Relaxed crystal structures

Sc4TcGa (P21/m), relaxed in r2SCAN:
{"group": "P2_1/m", "cell": {"a": 4.948, "b": 6.127, "c": 7.972, "beta": 96.1}, "sites": [["Sc", "2e", 0.1621, 0.25, 0.0805], ["Sc", "2e", 0.7702, 0.25, 0.6067], ["Sc", "4f", 0.305, 0.5026, 0.7599], ["Tc", "2e", 0.659, 0.25, 0.9446], ["Ga", "2e", 0.2396, 0.25, 0.4334]]}

Sc4TcGa (F-43m), relaxed in r2SCAN:
{"group": "F-43m", "cell": {"a": 12.503}, "sites": [["Sc", "24g", 0.5513, 0.25, 0.25], ["Sc", "24f", 0.1911, 0, 0], ["Sc", "16e", 0.3699, 0.3699, 0.3699], ["Tc", "16e", 0.1601, 0.1601, 0.1601], ["Ga", "16e", 0.5892, 0.5892, 0.5892]]}

ScHfSn (P4/nmm), relaxed in LDA:
{"group": "P4/nmm", "origin": 2, "cell": {"a": 4.13, "c": 7.689}, "sites": [["Sc", "2c", 0.25, 0.25, 0.3339], ["Hf", "2a", 0.75, 0.25, 0], ["Sn", "2c", 0.25, 0.25, 0.7163]]}

Sc3Hf2Si4 (Pnma), relaxed in r2SCAN:
{"group": "Pnma", "cell": {"a": 6.906, "b": 13.57, "c": 7.093}, "sites": [["Sc", "4c", 0.338, 0.25, 0.0044], ["Sc", "8d", 0.0102, 0.0956, 0.1757], ["Hf", "8d", 0.666, 0.1244, 0.8199], ["Si", "4c", 0.2137, 0.25, 0.37], ["Si", "4c", 0.9637, 0.25, 0.8885], ["Si", "8d", 0.3364, 0.0374, 0.9686]]}

ScZrSn (P4/nmm), relaxed in r2SCAN:
{"group": "P4/nmm", "origin": 2, "cell": {"a": 4.188, "c": 7.878}, "sites": [["Zr", "2c", 0.25, 0.25, 0.3497], ["Sc", "2a", 0.75, 0.25, 0], ["Sn", "2c", 0.25, 0.25, 0.7246]]}
